Relaxed surfaces of Ba7Ru8O32 (P1)

Miller indices refer to the conventional cell with roughly a = 7.3 Å, b = 15.7 Å, c = 9.1 Å, alpha = 90.0°, beta = 126.7°, gamma = 90.0°. A slab's termination, or an adsorbate's site, needn't be the most stable one. Unless it was free, the lattice is the bulk crystal's, which may come from another functional.

A (010) slab (7 Ba, 32 O and 8 Ru atoms, net moment 6 μB), relaxed in r2SCAN with the first 37 atoms held:
47
Lattice="7.2541 0 0 1.7806 7.2803 0 0 0 31.3242" pbc="T T F"
O 4.973 1.981 6.719
O 2.738 3.718 7.632
Ru 3.777 2.31 7.946
Ba 7.412 2.282 7.963
O 1.861 6.834 8.086
O 2.591 1.027 8.276
O 6.94 4.82 8.486
Ru 8.005 6.051 9.209
O 4.727 2.911 9.34
Ba 4.342 5.723 9.284
O 6.788 7.228 9.743
O 7.471 1.889 10.548
O 1.775 5.447 10.522
O 2.346 0.084 11.508
O 4.831 4.571 11.744
Ba 4.989 1.748 11.793
Ru 1.331 1.492 11.859
O 2.446 2.782 12.287
O 6.938 6.477 12.731
Ru 5.798 5.19 13.101
O 0.274 0.94 13.186
Ba 2.163 5.353 13.208
O 6.884 3.828 13.487
O 4.672 5.546 14.408
O 4.57 1.9 14.483
O 2.365 3.644 15.392
Ba 7.086 2.131 15.672
O 1.688 6.557 15.674
Ru 3.453 2.291 15.786
O 2.317 1.014 16.206
O 6.825 4.679 16.615
Ru 7.936 5.982 17.03
O 4.456 2.912 17.117
Ba 4.282 5.742 17.107
O 5.088 0.077 17.382
O 1.81 5.593 18.279
O 7.473 1.872 18.393
O 2.461 0.179 19.274
O 4.771 4.492 19.426
Ba 4.966 1.698 19.617
Ru 1.309 1.436 19.714
O 2.367 2.738 20.11
O 6.682 6.277 20.53
O 7.473 0.909 20.925
Ru 5.466 5.125 20.909
O 6.169 3.663 21.508
O 4.246 5.618 21.959

A (010) slab with H2O added as an adsorbate (7 Ba, 2 H, 33 O and 8 Ru atoms, net moment 6 μB), relaxed in r2SCAN with the first 36 atoms held:
50
Lattice="7.2541 0 0 1.7806 7.2803 0 0 0 31.3242" pbc="T T F"
O 4.249 5.633 6.877
O 6.173 3.674 7.302
O 0.261 0.924 7.894
Ru 5.483 5.139 7.91
O 6.706 6.288 8.273
O 2.371 2.779 8.738
Ru 1.33 1.46 9.118
Ba 4.979 1.708 9.207
O 4.804 4.507 9.402
O 2.506 0.222 9.556
O 7.473 1.872 10.432
O 1.81 5.593 10.545
O 5.088 0.077 11.443
O 4.456 2.912 11.708
Ba 4.282 5.742 11.717
Ru 7.936 5.982 11.795
O 6.825 4.679 12.21
O 2.317 1.014 12.619
Ru 3.453 2.291 13.038
Ba 7.086 2.131 13.152
O 1.688 6.557 13.15
O 2.365 3.644 13.432
O 4.57 1.9 14.341
O 4.672 5.546 14.416
O 6.884 3.828 15.337
O 0.274 0.94 15.638
Ba 2.163 5.353 15.616
Ru 5.798 5.19 15.724
O 6.938 6.477 16.094
O 2.446 2.782 16.537
Ru 1.331 1.492 16.966
Ba 4.989 1.748 17.031
O 4.831 4.571 17.08
O 2.346 0.084 17.316
O 7.471 1.889 18.276
O 1.775 5.447 18.303
O 6.827 7.229 19.126
O 4.721 2.889 19.506
Ba 4.339 5.733 19.536
Ru 7.998 5.991 19.633
O 6.898 4.763 20.29
O 2.48 1.112 20.481
O 1.837 6.731 20.804
Ba 7.215 2.179 20.894
Ru 3.696 2.336 20.868
O 2.857 3.878 21.193
O 4.825 1.887 22.119
H 1.77 3.866 22.579
O 1.011 3.509 23.091
H 7.916 4.24 23.603

A (010) slab with H2O added as an adsorbate (7 Ba, 2 H, 33 O and 8 Ru atoms, net moment 6 μB), relaxed in r2SCAN with the first 37 atoms held:
50
Lattice="7.2541 0 0 1.7806 7.2803 0 0 0 31.3242" pbc="T T F"
O 4.973 1.981 6.719
O 2.738 3.718 7.632
Ru 3.777 2.31 7.946
Ba 7.412 2.282 7.963
O 1.861 6.834 8.086
O 2.591 1.027 8.276
O 6.94 4.82 8.486
Ru 8.005 6.051 9.209
O 4.727 2.911 9.34
Ba 4.342 5.723 9.284
O 6.788 7.228 9.743
O 7.471 1.889 10.548
O 1.775 5.447 10.522
O 2.346 0.084 11.508
O 4.831 4.571 11.744
Ba 4.989 1.748 11.793
Ru 1.331 1.492 11.859
O 2.446 2.782 12.287
O 6.938 6.477 12.731
Ru 5.798 5.19 13.101
O 0.274 0.94 13.186
Ba 2.163 5.353 13.208
O 6.884 3.828 13.487
O 4.672 5.546 14.408
O 4.57 1.9 14.483
O 2.365 3.644 15.392
Ba 7.086 2.131 15.672
O 1.688 6.557 15.674
Ru 3.453 2.291 15.786
O 2.317 1.014 16.206
O 6.825 4.679 16.615
Ru 7.936 5.982 17.03
O 4.456 2.912 17.117
Ba 4.282 5.742 17.107
O 5.088 0.077 17.382
O 1.81 5.593 18.279
O 7.473 1.872 18.393
O 2.513 0.268 19.217
O 4.945 4.549 19.45
Ru 1.39 1.539 19.667
Ba 4.99 1.706 19.664
O 2.389 2.923 19.848
O 6.911 6.287 20.424
Ru 5.748 5.112 20.896
O 0.402 1.053 20.975
O 6.363 3.649 21.552
O 3.543 1.238 21.999
O 4.702 5.807 22.064
H 3.256 0.333 22.221
H 3.042 1.826 22.571
